Relaxed surfaces of RbTlBr4 (I41/a)

Miller indices refer to the conventional cell with roughly a = 7.3 Å, c = 16.4 Å. A slab's termination, or an adsorbate's site, needn't be the most stable one. Unless it was free, the lattice is the bulk crystal's, which may come from another functional.

A (001) slab (16 Br, 4 Rb and 4 Tl atoms), relaxed in r2SCAN+rVV10:
24
Lattice="7.3847 0 0 0 7.3847 0 0 0 31.0153" pbc="T T F"
Br 5.595 4.424 7.938
Br 1.789 6.653 7.938
Rb 3.692 1.846 9.288
Tl 0 5.539 9.44
Br 1.226 3.696 10.82
Br 6.159 7.381 10.82
Br 4.923 3.737 12.007
Br 2.462 7.34 12.007
Tl 3.692 5.539 13.427
Rb 0 1.846 13.489
Br 1.904 4.33 14.879
Br 5.481 6.747 14.879
Br 1.904 0.637 16.136
Br 5.481 3.055 16.136
Rb 0 5.539 17.526
Tl 3.692 1.846 17.589
Br 4.923 0.044 19.008
Br 2.462 3.648 19.008
Br 1.226 0.003 20.195
Br 6.159 3.689 20.195
Tl 0 1.846 21.575
Rb 3.692 5.539 21.727
Br 5.595 0.732 23.077
Br 1.789 2.961 23.077

A (112) slab (24 Br, 6 Rb and 6 Tl atoms), relaxed in r2SCAN+rVV10:
36
Lattice="9.6939 0 0 0 10.4435 0 0 0 29.8368" pbc="T T F"
Br 2.336 1.014 7.902
Br 6.09 0.626 9.33
Br 9.561 8.701 9.378
Br 5.84 6.912 10.074
Tl 2.43 1.259 10.422
Rb 7.105 3.733 10.514
Tl 7.271 9.091 10.506
Rb 2.403 6.631 10.575
Br 3.731 3.473 11.011
Br 0.047 1.791 11.43
Br 3.295 9.656 11.776
Br 9.205 6.04 12.309
Br 7.298 9.475 13.079
Br 3.478 6.087 13.845
Br 6.791 3.529 13.897
Br 3.045 1.802 14.576
Rb 9.295 1.285 14.797
Tl 9.31 6.497 14.876
Tl 4.452 3.947 14.961
Rb 4.467 9.159 15.04
Br 1.023 8.641 15.26
Br 6.971 6.915 15.94
Br 0.59 4.357 15.992
Br 6.465 0.968 16.758
Br 4.557 4.403 17.528
Br 0.773 0.787 18.061
Br 4.021 8.652 18.407
Br 0.337 6.97 18.826
Tl 6.491 1.352 19.331
Rb 1.666 3.812 19.262
Rb 6.658 6.71 19.323
Tl 1.639 9.185 19.415
Br 7.922 3.531 19.762
Br 4.201 1.742 20.459
Br 7.672 9.818 20.506
Br 1.732 9.429 21.935

A (114) slab (32 Br, 8 Rb and 8 Tl atoms), relaxed in r2SCAN+rVV10 with the first 24 atoms held:
48
Lattice="10.4435 0 0 5.2218 13.2579 0 0 0 32.0436" pbc="T T F"
Tl 3.916 7.318 13.609
Rb 9.138 7.318 13.609
Br 3.511 4.755 13.795
Br 14.837 11.327 13.84
Br 8.661 10.688 14.339
Br 6.122 1.947 14.443
Br 9.543 4.003 14.384
Br 12.226 8.519 14.488
Br 1.711 1.195 15.031
Br 6.05 7.881 14.987
Tl 6.527 11.89 15.218
Rb 11.749 11.89 15.218
Rb 3.916 3.204 16.826
Tl 9.138 3.204 16.826
Br 8.733 0.641 17.012
Br 9.616 7.213 17.057
Br 3.439 6.575 17.556
Br 9.543 13.147 17.6
Br 7.005 4.406 17.705
Br 6.122 11.092 17.66
Br 11.272 3.767 18.204
Br 12.154 10.339 18.248
Rb 6.527 7.777 18.434
Tl 11.749 7.777 18.434
Br 9.833 11.92 8.009
Tl 9.182 11.276 10.385
Rb 14.411 11.332 10.437
Br 4.639 2.015 10.535
Br 8.381 8.819 10.611
Br 4.113 7.944 11.114
Br 8.795 1.482 11.219
Br 7.051 12.609 11.193
Br 7.04 5.284 11.679
Br 11.338 11.662 11.836
Rb 1.513 2.658 11.963
Tl 6.622 2.761 12.015
Tl 9.043 12.333 20.029
Rb 14.152 12.436 20.081
Br 4.327 3.432 20.208
Br 8.625 9.81 20.365
Br 1.648 0.354 20.824
Br 8.614 2.485 20.85
Br 11.552 7.15 20.929
Br 7.284 6.275 21.432
Br 11.026 13.079 21.509
Rb 11.698 3.763 21.607
Tl 6.483 3.818 21.658
Br 5.832 3.174 24.034

A (101) slab (16 Br, 4 Rb and 4 Tl atoms), relaxed in r2SCAN+rVV10 with the first 10 atoms held:
24
Lattice="7.3847 0 0 -3.6923 8.9632 0 0 0 27.7184" pbc="T T F"
Tl 1.846 7.782 11.336
Br -0.624 4.626 11.879
Br 3.068 5.737 12.382
Rb 1.846 2.54 13.018
Br 0.051 8.583 13.039
Br -0.051 0.217 14.679
Rb -1.846 6.261 14.7
Br 4.316 3.063 15.337
Br 0.624 4.174 15.839
Tl 5.539 1.018 16.383
Br -0.084 3.231 7.84
Rb 1.829 0.28 8.2
Br 4.282 6.047 8.524
Br 0.715 7.186 9.085
Tl 5.617 4.111 9.606
Br 3.79 2.285 10.118
Br -0.074 0.675 10.881
Br 0.074 8.125 16.838
Br 3.595 6.515 17.6
Tl 1.768 4.689 18.113
Br 6.67 1.615 18.633
Br 3.103 2.753 19.195
Rb -1.829 8.52 19.518
Br 0.084 5.569 19.879

A (110) slab (16 Br, 4 Rb and 4 Tl atoms), relaxed in r2SCAN+rVV10:
24
Lattice="9.6939 0 0 -4.0684 8.7989 0 0 0 27.9996" pbc="T T F"
Br 3.897 4.694 7.867
Br -2.012 5.21 9.653
Tl 5.271 4.285 9.965
Rb -1.649 8.641 10.224
Br 5.316 1.713 10.521
Br 1.414 3.232 10.462
Br 4.34 5.587 12.053
Br 0.376 6.896 12.316
Tl 0.436 4.295 12.582
Rb 3.2 8.746 12.834
Br 0.962 0.432 13.23
Br 7.784 3.317 13.16
Br 4.722 1.083 14.84
Br 1.85 3.967 14.77
Rb 5.238 4.453 15.166
Tl 2.377 0.104 15.417
Br -1.632 6.302 15.683
Br 4.099 7.612 15.946
Br 1.399 1.167 17.537
Br 7.19 2.686 17.478
Rb 0.393 4.557 17.775
Tl 7.235 0.115 18.034
Br 0.757 7.988 18.346
Br 4.542 8.504 20.133

A (213) slab (32 Br, 8 Rb and 8 Tl atoms), relaxed in r2SCAN+rVV10 with the first 26 atoms held:
48
Lattice="9.6939 0 0 2.8128 16.2714 0 0 0 31.6545" pbc="T T F"
Tl 7.27 8.798 12.651
Tl 2.423 11.311 13.357
Br 9.247 5.399 13.597
Br 3.412 8.956 13.851
Rb 7.27 13.825 14.062
Br 3.848 13.249 14.347
Br 6.814 2.468 14.377
Br 3.033 0.643 14.483
Br 9.762 11.424 14.454
Rb 9.305 0.067 14.768
Br 3.469 4.936 14.98
Br 7.328 8.493 15.233
Tl 4.458 2.581 15.474
Tl 9.305 5.095 16.18
Br 9.247 15.454 16.421
Br 0.599 2.74 16.675
Rb 4.458 7.608 16.886
Br 10.729 7.032 17.171
Br 6.814 12.523 17.201
Br 6.949 5.207 17.278
Br 3.033 10.698 17.307
Rb 9.305 10.122 17.592
Br 3.469 14.99 17.804
Br 4.515 2.276 18.057
Tl 4.458 12.635 18.298
Tl 9.305 15.149 19.004
Br 1.818 2.071 8.146
Tl 2.337 1.301 10.515
Br 2.247 11.758 10.859
Br 6.101 15.237 10.916
Rb 7.231 3.779 11.242
Br 9.546 8.595 11.437
Br 3.891 3.201 11.517
Br 5.837 6.805 11.665
Br 9.747 1.616 11.822
Rb 2.429 6.346 11.963
Br 6.223 11.069 12.058
Br 10.352 12.878 19.596
Rb 1.639 1.329 19.691
Br 4.015 6.06 19.833
Br 7.925 0.87 19.99
Br 9.871 4.475 20.137
Br 7.029 15.352 20.218
Rb 6.531 3.897 20.413
Br 10.474 8.71 20.738
Br 4.634 12.189 20.795
Tl 1.731 6.374 21.14
Br 2.25 5.604 23.509

A (123) slab (32 Br, 8 Rb and 8 Tl atoms), relaxed in r2SCAN+rVV10 with the first 24 atoms held:
48
Lattice="9.6939 0 0 -2.8128 16.2714 0 0 0 29.7853" pbc="T T F"
Br 0.181 5.66 12.176
Tl 5.085 14.285 12.422
Br 0.695 1.195 12.594
Br 3.661 12.115 12.585
Rb 0.238 11.772 13.128
Br 1.227 15.046 13.364
Br 4.097 5.984 13.597
Rb 5.085 9.258 13.834
Br 7.441 3.563 14.367
Br 1.663 8.915 14.377
Tl 0.238 6.744 14.54
Br 5.143 15.37 14.786
Br 7.062 11.876 15
Tl 5.085 4.231 15.246
Br 3.661 2.06 15.408
Br 7.577 7.412 15.418
Rb 0.238 1.717 15.952
Br 1.227 4.991 16.188
Br 1.284 12.201 16.421
Rb 2.273 15.475 16.657
Br 4.629 9.78 17.191
Br -1.149 15.131 17.201
Tl 7.12 12.961 17.363
Br 5.143 5.315 17.609
Br 7.447 9.242 7.671
Br 0.023 15.977 9.199
Br 6.504 5.647 9.706
Tl 6.597 8.291 9.846
Rb 3.119 5.496 10.398
Br 4.099 8.767 10.495
Br 3.964 15.822 10.66
Rb 7.784 2.773 11.107
Br -2.291 13.614 11.486
Tl 3.018 0.4 11.625
Br 4.412 2.656 11.628
Br 7.961 9.081 11.923
Br 7.057 1.894 17.862
Br 0.912 8.319 18.157
Tl 2.306 10.575 18.16
Br 4.802 13.632 18.3
Rb 7.234 8.202 18.678
Br -1.453 11.424 19.125
Br 1.225 2.208 19.29
Rb 2.205 5.479 19.387
Tl 8.421 2.684 19.94
Br 8.514 5.328 20.079
Br 2.488 11.269 20.586
Br 7.571 1.733 22.114
